Relaxed structures: Au(111) on Sr-ended SrSnO3(010) (orthorhombic perovskite structure)

The metal film is strained to fit the substrate, and the learned potential PET-MAD placed it. DFT then relaxed the substrate's upper half and the film's two nearest planes, with the rest of the film rigid.

The substrate's slab alone (72 O, 24 Sn and 24 Sr atoms), relaxed in r2SCAN+rVV10:
120
Lattice="5.7032 0 0 0 17.1396 0 0 0 35.7668" pbc="T T F"
O 1.652 1.223 5.5
O 1.2 4.08 5.502
O 1.652 6.936 5.5
O 1.2 9.793 5.502
O 1.652 12.649 5.5
O 1.2 15.506 5.502
Sn 0.051 0.02 5.772
Sn 2.801 2.876 5.772
Sn 0.051 5.733 5.772
Sn 2.801 8.59 5.772
Sn 0.051 11.447 5.772
Sn 2.801 14.303 5.772
O 4.404 1.556 5.961
O 4.151 4.413 5.962
O 4.404 7.27 5.961
O 4.151 10.126 5.962
O 4.404 12.983 5.961
O 4.151 15.839 5.962
Sr 2.893 0.133 7.699
Sr 5.661 2.99 7.7
Sr 2.893 5.846 7.699
Sr 5.661 8.704 7.7
Sr 2.893 11.559 7.699
Sr 5.661 14.417 7.7
O 2.49 2.801 7.757
O 0.36 5.659 7.757
O 2.49 8.514 7.757
O 0.36 11.372 7.757
O 2.49 14.228 7.757
O 0.36 17.085 7.757
O 4.463 1.611 9.466
O 4.09 4.468 9.465
O 4.463 7.324 9.466
O 4.09 10.181 9.465
O 4.463 13.037 9.466
O 4.09 15.894 9.465
Sn 2.855 2.852 9.778
Sn 5.698 5.71 9.778
Sn 2.855 8.566 9.778
Sn 5.698 11.423 9.778
Sn 2.855 14.279 9.778
Sn 5.698 17.136 9.778
O 1.616 1.237 10.038
O 1.234 4.093 10.038
O 1.616 6.95 10.038
O 1.234 9.806 10.038
O 1.616 12.663 10.038
O 1.234 15.519 10.038
O 5.319 0.074 11.784
Sr 0.031 2.703 11.784
O 3.236 2.931 11.784
Sr 2.821 5.56 11.784
O 5.319 5.788 11.784
Sr 0.031 8.416 11.784
O 3.236 8.644 11.784
Sr 2.821 11.273 11.784
O 5.319 11.501 11.784
Sr 0.031 14.13 11.784
O 3.236 14.357 11.784
Sr 2.821 16.986 11.784
O 1.613 1.242 13.518
O 1.238 4.099 13.518
O 1.613 6.955 13.518
O 1.238 9.812 13.518
O 1.613 12.669 13.518
O 1.238 15.525 13.518
Sn 5.701 0.001 13.804
Sn 2.853 2.857 13.804
Sn 5.701 5.714 13.804
Sn 2.853 8.57 13.804
Sn 5.701 11.427 13.804
Sn 2.853 14.283 13.804
O 4.467 1.616 14.075
O 4.087 4.473 14.075
O 4.467 7.329 14.075
O 4.087 10.186 14.075
O 4.467 13.043 14.075
O 4.087 15.899 14.075
Sr 2.875 0.158 15.802
O 2.49 2.777 15.823
Sr 5.679 3.015 15.802
O 0.362 5.634 15.823
Sr 2.875 5.871 15.802
O 2.49 8.491 15.823
Sr 5.679 8.728 15.802
O 0.362 11.347 15.823
Sr 2.875 11.584 15.802
O 2.49 14.204 15.823
Sr 5.679 14.441 15.802
O 0.362 17.06 15.823
O 4.521 1.662 17.58
O 4.033 4.518 17.58
O 4.521 7.375 17.58
O 4.033 10.232 17.58
O 4.521 13.088 17.58
O 4.033 15.945 17.58
Sn 2.842 2.842 17.861
Sn 0.009 5.698 17.861
Sn 2.842 8.555 17.861
Sn 0.009 11.412 17.861
Sn 2.842 14.268 17.861
Sn 0.009 17.125 17.861
O 1.685 1.161 18.068
O 1.166 4.017 18.068
O 1.685 6.874 18.068
O 1.166 9.73 18.068
O 1.685 12.587 18.068
O 1.166 15.443 18.068
Sr 5.613 2.662 19.706
Sr 2.941 5.519 19.706
Sr 5.613 8.375 19.706
Sr 2.941 11.232 19.706
Sr 5.613 14.088 19.706
Sr 2.941 16.945 19.706
O 5.409 0.094 19.871
O 3.146 2.951 19.871
O 5.409 5.807 19.871
O 3.146 8.664 19.871
O 5.409 11.521 19.871
O 3.146 14.377 19.871

The strained film alone (56 Au atoms), relaxed in r2SCAN+rVV10:
56
Lattice="5.7032 0 0 0 17.1396 0 0 0 35.7668" pbc="T T F"
Au 1.918 0.529 21.971
Au 4.769 0.529 21.971
Au 0.696 2.977 21.971
Au 3.547 2.977 21.971
Au 2.325 5.426 21.971
Au 5.177 5.426 21.971
Au 1.103 7.874 21.971
Au 3.955 7.874 21.971
Au 2.733 10.323 21.971
Au 5.584 10.323 21.971
Au 1.511 12.771 21.971
Au 4.362 12.771 21.971
Au 0.288 15.22 21.971
Au 3.14 15.22 21.971
Au 0.52 1.34 24.459
Au 3.372 1.34 24.459
Au 2.15 3.788 24.459
Au 5.001 3.788 24.459
Au 0.928 6.237 24.459
Au 3.779 6.237 24.459
Au 2.557 8.685 24.459
Au 5.409 8.685 24.459
Au 1.335 11.134 24.459
Au 4.187 11.134 24.459
Au 0.113 13.582 24.459
Au 2.964 13.582 24.459
Au 1.742 16.031 24.459
Au 4.594 16.031 24.459
Au 2.003 2.176 26.875
Au 4.855 2.176 26.875
Au 0.781 4.624 26.875
Au 3.633 4.624 26.875
Au 2.411 7.073 26.875
Au 5.262 7.073 26.875
Au 1.189 9.521 26.875
Au 4.04 9.521 26.875
Au 2.818 11.97 26.875
Au 5.67 11.97 26.875
Au 1.596 14.418 26.875
Au 4.447 14.418 26.875
Au 0.374 16.867 26.875
Au 3.225 16.867 26.875
Au 1.868 0.543 29.243
Au 4.719 0.543 29.243
Au 0.645 2.992 29.243
Au 3.497 2.992 29.243
Au 2.275 5.44 29.243
Au 5.126 5.44 29.243
Au 1.053 7.889 29.243
Au 3.904 7.889 29.243
Au 2.682 10.337 29.243
Au 5.534 10.337 29.243
Au 1.46 12.786 29.243
Au 4.312 12.786 29.243
Au 0.238 15.234 29.243
Au 3.09 15.234 29.243
